Relaxed structures from a DFT study of interstitial H near the interface of SiO2 on the polar faces of 4H-SiC

They can include metastable forms and reference structures, such as a clean host or a free molecule. Learned potentials proposed many of the starting structures, and made any amorphous part.

A periodic cell (C182H17O126Si240, charge -1), relaxed in HSE06:
565
Lattice="10.6704 11.089 0 -11.524 11.089 0 -0.8096 0.6209 25.9901" pbc="T T T"
C 4.065 4.631 0.499
C 3.633 15.724 0.515
C -7.93 7.626 0.64
C 3.168 7.627 0.629
C 0.967 5.301 0.72
C -4.94 6.865 0.716
C 6.16 6.86 0.698
C -2.827 9.035 0.714
C 8.273 9.033 0.712
C -3.562 12.139 0.748
C 7.537 12.139 0.745
C -6.587 12.723 0.658
C 4.507 12.723 0.661
C 0.543 16.392 0.736
C 1.888 2.383 0.775
C -1.083 3.055 0.802
C -1.908 6.071 0.822
C 0.173 8.288 0.798
C -5.793 9.818 0.794
C 5.306 9.828 0.773
C -8.78 10.563 0.774
C 2.319 10.57 0.756
C -0.673 11.205 0.78
C 10.424 11.206 0.781
C 1.46 13.475 0.774
C -1.511 14.145 0.805
C -4.496 14.986 0.797
C 6.607 14.982 0.794
C -2.339 17.159 0.818
C -0.244 19.381 0.818
Si 2.748 5.842 1.164
Si -7.895 13.991 1.244
Si 3.202 13.985 1.247
Si 2.325 16.941 1.183
Si -6.22 8.087 1.345
Si 4.887 8.094 1.323
Si 1.883 8.828 1.334
Si -4.064 10.33 1.286
Si 7.03 10.331 1.281
Si -5.797 16.227 1.321
Si 5.311 16.219 1.307
Si 0.608 3.585 1.399
Si -2.358 4.325 1.408
Si -3.239 7.323 1.364
Si -1.115 9.499 1.389
Si -7.062 11.046 1.374
Si 4.032 11.038 1.384
Si -10.065 11.755 1.396
Si 1.035 11.753 1.392
Si -4.928 13.271 1.367
Si 6.168 13.266 1.367
Si 0.179 14.671 1.4
Si -2.792 15.413 1.406
Si -0.653 17.676 1.449
Si -3.674 18.411 1.358
Si 1.468 19.91 1.357
Si -1.545 20.592 1.389
Si -0.215 6.588 1.463
Si -1.891 12.456 1.513
Si 9.205 12.459 1.512
C 2.737 5.79 3.071
C 2.325 16.932 3.133
C -3.218 7.322 3.244
C -6.219 8.072 3.227
C 4.93 8.094 3.176
C 1.863 8.851 3.19
C -4.068 10.316 3.202
C 7.04 10.322 3.197
C -4.934 13.246 3.25
C 6.166 13.24 3.249
C -7.9 13.978 3.17
C 3.193 13.986 3.172
C -5.821 16.225 3.215
C 5.301 16.201 3.205
C -3.64 18.409 3.239
C 1.479 19.895 3.242
C 0.613 3.604 3.273
C -2.358 4.36 3.277
C -0.191 6.582 3.31
C -1.109 9.526 3.267
C -7.063 11.035 3.251
C 4.028 11.015 3.257
C -10.056 11.757 3.273
C 1.037 11.77 3.269
C -1.925 12.481 3.345
C 9.176 12.479 3.344
C 0.19 14.704 3.275
C -2.793 15.452 3.275
C -0.646 17.663 3.3
C -1.524 20.612 3.269
Si 2.34 4.123 3.809
Si -4.502 8.573 3.841
Si 6.599 8.577 3.825
Si -6.219 14.499 3.847
Si 4.882 14.475 3.848
Si 1.915 15.213 3.827
Si 4.022 17.43 3.829
Si 0.208 1.899 3.928
Si -0.64 4.863 3.897
Si -3.656 5.597 3.859
Si 4.364 6.42 3.851
Si 1.611 7.106 3.879
Si -1.496 7.798 3.892
Si 3.582 9.218 3.88
Si -7.49 9.308 3.871
Si 0.61 10.035 3.871
Si -2.375 10.752 3.905
Si 8.724 10.755 3.904
Si -5.356 11.524 3.868
Si 5.73 11.509 3.864
Si -8.337 12.269 3.862
Si 2.764 12.254 3.859
Si -0.217 12.99 3.927
Si -3.23 13.727 3.896
Si 7.871 13.725 3.897
Si -1.084 15.937 3.898
Si -4.109 16.689 3.857
Si 1.071 18.161 3.857
Si -1.943 18.893 3.892
Si 0.191 21.117 3.886
H 3.174 7.545 4.45
C 2.343 4.125 5.731
C -4.51 8.567 5.74
C 6.591 8.567 5.732
C 4.885 14.47 5.748
C 1.917 15.216 5.738
C 4.026 17.433 5.732
C 0.2 1.897 5.801
C -0.658 4.848 5.778
C -3.657 5.597 5.751
C 4.469 6.328 5.76
C 1.469 7.067 5.779
C -1.518 7.809 5.777
C -7.491 9.305 5.765
C 3.607 9.315 5.78
C 0.617 10.032 5.773
C -2.376 10.756 5.785
C 8.723 10.756 5.784
C -5.356 11.506 5.76
C 5.742 11.507 5.759
C -8.34 12.262 5.764
C 2.756 12.264 5.764
C -0.227 12.989 5.801
C -3.229 13.722 5.777
C 7.868 13.721 5.777
C -6.211 14.468 5.75
C -1.081 15.94 5.776
C -4.08 16.685 5.752
C 1.067 18.163 5.752
C -1.939 18.897 5.775
C 0.194 21.119 5.78
Si 0.642 3.632 6.378
Si -2.369 4.361 6.373
Si 2.762 5.847 6.388
Si -0.224 6.577 6.379
Si -3.233 7.329 6.362
Si -6.213 8.068 6.371
Si 4.882 8.064 6.372
Si 1.905 8.794 6.391
Si -1.086 9.531 6.397
Si -4.083 10.278 6.397
Si 7.012 10.276 6.393
Si -7.061 11.028 6.391
Si 4.036 11.027 6.393
Si -10.042 11.759 6.404
Si 1.055 11.755 6.401
Si -1.946 12.485 6.386
Si 9.151 12.485 6.386
Si -4.941 13.228 6.378
Si 6.158 13.224 6.377
Si -7.912 13.986 6.384
Si 3.185 13.98 6.386
Si 0.213 14.718 6.381
Si -2.798 15.453 6.373
Si -5.79 16.196 6.369
Si 5.302 16.2 6.361
Si 2.336 16.933 6.383
Si -0.644 17.669 6.371
Si -3.663 18.418 6.359
Si 1.48 19.888 6.39
Si -1.515 20.621 6.399
C -3.238 7.334 8.24
C 5.298 16.202 8.245
C -0.638 17.672 8.248
C -3.662 18.423 8.238
C 0.645 3.629 8.259
C -2.368 4.358 8.254
C 2.758 5.84 8.29
C -0.219 6.581 8.258
C -6.212 8.065 8.267
C 4.889 8.066 8.272
C -9.19 8.798 8.281
C 1.904 8.8 8.287
C -1.087 9.536 8.284
C -4.084 10.281 8.289
C 7.014 10.281 8.288
C -7.063 11.022 8.289
C 4.035 11.025 8.293
C -10.045 11.76 8.294
C 1.052 11.76 8.294
C -1.947 12.481 8.259
C 9.15 12.481 8.259
C -4.943 13.215 8.262
C 6.153 13.216 8.262
C -7.911 13.975 8.287
C 3.187 13.976 8.287
C 0.219 14.718 8.26
C -2.792 15.447 8.253
C -5.793 16.197 8.255
C 2.332 16.932 8.281
C -1.513 20.626 8.284
Si -1.056 3.107 8.847
Si -1.937 6.116 8.828
Si -1.483 14.195 8.847
Si -4.531 14.946 8.839
Si 6.564 14.947 8.834
Si -2.362 17.205 8.822
Si 1.051 5.347 8.912
Si -4.934 6.832 8.887
Si -7.909 7.567 8.915
Si 3.189 7.566 8.915
Si 0.197 8.3 8.902
Si -2.8 9.047 8.902
Si -5.789 9.785 8.921
Si 5.308 9.785 8.921
Si -8.765 10.524 8.915
Si 2.332 10.523 8.915
Si -11.761 11.268 8.906
Si -0.663 11.266 8.906
Si -3.65 12.008 8.915
Si 7.447 12.007 8.914
Si -6.642 12.743 8.938
Si 4.456 12.741 8.94
Si -9.613 13.493 8.923
Si 1.484 13.49 8.922
Si -7.489 15.698 8.918
Si 3.607 15.697 8.916
Si 0.626 16.436 8.909
Si -5.36 17.92 8.888
Si -0.229 19.391 8.899
Si -3.229 20.136 8.901
C -1.044 3.093 10.708
C -1.938 6.12 10.676
C -1.47 14.182 10.708
C -4.539 14.934 10.689
C 6.555 14.937 10.685
C -2.361 17.21 10.671
C 1.051 5.342 10.822
C -4.933 6.831 10.784
C -7.905 7.568 10.82
C 3.193 7.568 10.823
C 0.193 8.295 10.793
C -2.802 9.045 10.797
C -5.788 9.784 10.825
C 5.309 9.785 10.827
C -8.77 10.524 10.803
C 2.328 10.525 10.806
C -11.765 11.275 10.798
C -0.668 11.274 10.799
C -3.645 12.011 10.825
C 7.451 12.012 10.825
C -9.616 13.499 10.83
C 1.482 13.499 10.829
C -7.485 15.697 10.826
C 3.611 15.698 10.823
C 0.625 16.431 10.819
C -5.357 17.919 10.786
C -0.233 19.384 10.79
C -3.229 20.135 10.796
C -6.644 12.739 10.869
C 4.453 12.741 10.87
Si -2.366 4.354 11.089
Si -2.791 15.443 11.089
Si -5.326 5.093 11.385
Si -0.259 6.561 11.395
Si -3.217 7.299 11.385
Si -9.201 8.8 11.415
Si 1.897 8.799 11.416
Si -1.084 9.542 11.393
Si -4.077 10.28 11.437
Si 7.019 10.28 11.437
Si -10.052 11.765 11.405
Si 1.045 11.764 11.405
Si -4.918 13.253 11.449
Si 6.178 13.254 11.448
Si -5.752 16.181 11.386
Si -0.685 17.65 11.393
Si -3.642 18.388 11.384
Si -1.511 20.632 11.391
Si -1.511 1.426 11.45
Si 0.603 3.622 11.454
Si 2.764 5.843 11.451
Si -6.197 8.061 11.461
Si 4.901 8.06 11.461
Si -7.076 10.999 11.478
Si 4.022 10.999 11.478
Si -1.937 12.514 11.45
Si -7.923 13.991 11.498
Si 3.174 13.991 11.498
Si 0.177 14.71 11.454
Si 2.337 16.932 11.45
C -2.359 4.336 12.813
C -2.784 15.427 12.812
C -5.28 5.081 13.265
C -0.287 6.53 13.296
C -3.198 7.268 13.281
C -9.22 8.795 13.29
C 1.877 8.795 13.292
C -1.082 9.557 13.262
C -4.078 10.279 13.326
C 7.019 10.28 13.326
C -10.049 11.766 13.263
C 1.048 11.766 13.263
C -5.706 16.169 13.267
C -0.712 17.619 13.294
C -3.623 18.357 13.28
C -1.508 20.646 13.261
C -1.515 1.451 13.428
C 0.563 3.625 13.408
C 2.784 5.858 13.357
C -6.179 8.055 13.403
C 4.919 8.055 13.405
C -7.078 10.979 13.402
C 4.019 10.98 13.403
C -1.942 12.541 13.428
C -4.903 13.266 13.381
C 6.194 13.266 13.381
C 0.136 14.714 13.407
C 2.357 16.947 13.355
C -7.942 14.01 13.462
C 3.154 14.011 13.461
Si -0.905 4.791 13.84
Si -3.46 5.435 13.787
Si -1.503 7.813 13.841
Si -1.331 15.881 13.84
Si -3.886 16.524 13.787
Si -1.929 18.902 13.84
Si -2.742 2.88 13.87
Si -6.543 6.297 13.916
Si 4.555 6.297 13.917
Si 1.42 7.071 13.891
Si -10.481 10.045 13.879
Si 0.617 10.045 13.879
Si -2.369 10.774 13.925
Si 8.728 10.774 13.925
Si -3.168 13.97 13.87
Si 0.993 18.16 13.889
Si 0.223 1.872 13.989
Si 2.245 4.196 14.038
Si -4.434 8.525 13.956
Si 6.664 8.525 13.955
Si -7.543 9.214 14.029
Si 3.554 9.214 14.03
Si -5.355 11.518 13.963
Si 5.742 11.518 13.962
Si -8.364 12.236 13.959
Si 2.733 12.236 13.959
Si -0.203 12.962 13.989
Si -6.176 14.503 13.957
Si 4.921 14.503 13.956
Si 1.818 15.285 14.037
C -2.379 4.406 15.129
C -2.804 15.495 15.128
H 1.261 7.142 15.338
H 0.834 18.231 15.337
O -6.307 6.162 15.546
O 4.791 6.161 15.547
O -1.56 7.942 15.472
O -10.429 10.212 15.524
O 0.667 10.213 15.525
O -1.984 19.031 15.471
O 0.425 1.655 15.65
O -4.107 8.561 15.587
O 6.993 8.56 15.586
O -7.775 8.938 15.648
O 3.324 8.939 15.649
O -2.364 10.511 15.556
O 8.736 10.51 15.556
O -5.462 11.531 15.58
O 5.636 11.533 15.58
O -8.574 12.114 15.589
O 2.522 12.117 15.589
O -6.014 14.717 15.588
O 5.083 14.719 15.587
O 1.99 4.485 15.655
O -0.002 12.745 15.65
O 1.562 15.575 15.654
Si -2.612 9.001 16.119
Si -3.036 20.089 16.119
H -2.396 4.447 16.214
Si -9.998 11.63 16.213
Si 1.099 11.631 16.213
H -2.822 15.535 16.213
Si -6.343 16.002 16.513
Si 4.754 16.003 16.512
H -0.704 1.767 17.075
Si 2.397 5.136 17.089
O 2.44 6.75 17.087
Si -8.026 8.246 17.106
Si 3.072 8.247 17.108
Si -5.311 11.839 17.142
Si 5.787 11.841 17.142
H -1.133 12.852 17.079
Si 1.969 16.225 17.089
O 2.011 17.84 17.086
O -4.08 12.863 17.326
O 7.018 12.865 17.324
O -7.649 15.66 17.4
O 3.448 15.662 17.399
O -4.833 5.278 17.648
O -5.26 16.364 17.65
O -2.351 8.943 17.687
O -6.644 12.554 17.738
O 4.454 12.556 17.736
O -2.775 20.031 17.687
O -6.57 8.189 17.791
O 4.527 8.191 17.794
O -9.878 11.489 17.814
O 1.219 11.491 17.814
O -1.084 1.553 17.937
O -5.04 10.409 17.863
O 6.057 10.411 17.863
O -1.511 12.638 17.94
O -9.022 9.095 18.059
O 2.074 9.096 18.059
O 1.503 4.591 18.321
O 1.077 15.682 18.323
Si -2.921 13.245 18.383
Si 8.177 13.247 18.381
O -2.39 3.78 18.507
O -2.816 14.867 18.509
Si -5.529 9.071 18.637
Si 5.569 9.074 18.639
O -2.157 6.48 18.709
O -2.586 17.567 18.706
Si -2.714 7.987 18.931
Si -9.624 10.318 18.933
Si 1.473 10.319 18.933
Si -3.14 19.075 18.93
O -4.325 8.073 19.038
O -4.75 19.166 19.039
Si -6.981 13.306 19.136
Si 4.117 13.309 19.135
Si -5.228 5.039 19.242
Si -5.656 16.125 19.243
O -8.541 13.696 19.269
O 2.557 13.698 19.269
O -6.051 14.573 19.41
O 5.045 14.576 19.408
Si -2.41 5.072 19.485
Si -2.838 16.161 19.484
Si 1.88 3.714 19.645
Si 1.454 14.804 19.646
H -6.277 5.938 19.714
O 0.065 10.019 19.653
H -6.703 17.024 19.715
O -0.361 21.105 19.654
O -3.349 12.546 19.778
O 7.751 12.547 19.775
O -6.243 9.554 19.986
O 4.856 9.559 19.989
O -3.887 5.229 20.127
O -4.313 16.316 20.128
O 0.524 3.01 20.178
O -8.59 10.658 20.154
O 2.508 10.661 20.152
O 0.098 14.102 20.181
O -2.055 8.596 20.257
O -6.571 12.251 20.277
O 4.527 12.254 20.275
O -2.477 19.678 20.257
O -1.32 4.847 20.646
O -1.745 15.94 20.644
Si -7.043 10.766 20.668
Si 4.054 10.77 20.669
Si -1.007 9.685 20.815
Si -1.434 20.772 20.814
O 2.432 4.657 20.869
O 2.008 15.748 20.871
Si -0.515 3.595 21.289
O -1.85 10.975 21.307
O 9.244 10.971 21.305
Si 8.247 12.25 21.277
Si -2.85 12.251 21.279
Si -0.942 14.688 21.289
O -1.551 2.453 21.729
O -1.981 13.547 21.729
O 1.047 6.687 21.763
O 0.631 17.783 21.765
O -0.24 9.004 22.065
O -0.665 20.095 22.067
Si 1.657 5.24 22.177
O -6.577 10.682 22.215
O 4.518 10.69 22.217
O -4.176 12.024 22.2
O 6.921 12.028 22.196
Si 1.233 16.332 22.177
O 0.417 4.208 22.481
O -0.01 15.304 22.481
Si 0.194 7.627 22.768
Si -0.227 18.72 22.768
Si -5.472 11.528 23.066
Si 5.626 11.534 23.066
O -1.132 6.793 23.222
O -1.545 17.876 23.224
O 2.541 5.485 23.505
O 2.113 16.579 23.51
O -6.302 12.655 23.837
O 4.802 12.665 23.839
O 1.153 7.914 24.041
O 0.727 19.009 24.047
O -2.274 4.462 24.122
O -2.689 15.552 24.128
O -7.393 14.787 24.232
O 3.702 14.792 24.245
O -1.344 2.036 24.339
O -6.024 6.002 24.325
O -7.162 8.193 24.29
O 3.937 8.19 24.278
O -4.424 8.253 24.303
O 2.37 10.118 24.335
O -4.929 10.654 24.294
O 6.174 10.657 24.289
O -0.001 11.267 24.344
O -1.775 13.124 24.338
O -6.446 17.087 24.303
O -4.847 19.343 24.294
O -8.723 10.12 24.351
O -2.387 10.383 24.358
O -11.098 11.261 24.354
O -8.892 12.673 24.384
O 2.21 12.676 24.369
O -2.81 21.471 24.359
Si -1.518 5.879 24.493
Si -1.931 16.966 24.498
Si -7.834 16.261 24.614
Si 3.256 16.264 24.622
Si -5.78 7.52 24.842
Si 5.319 7.515 24.829
Si -8.657 8.568 24.784
Si 2.441 8.566 24.777
Si 7.316 9.677 24.849
Si -7.438 13.295 24.765
Si 3.658 13.294 24.768
Si -3.782 9.679 24.853
Si -9.599 11.329 24.925
Si 1.502 11.331 24.913
Si -1.464 11.634 24.91
Si 9.631 11.636 24.912
Si -2.303 3.128 25.072
Si -2.729 14.214 25.075
O -0.113 5.664 25.303
O -0.522 16.76 25.314
O -2.556 6.76 25.377
O -4.081 13.238 25.362
O 7.018 13.239 25.359
O -2.967 17.855 25.375
H 0.994 3.013 25.671
H -0.681 8.851 25.696
H -6.631 10.45 25.692
H 4.465 10.483 25.672
H 0.569 14.106 25.67
H -5.278 15.598 25.693
H 5.829 15.589 25.691
H -1.074 19.957 25.714
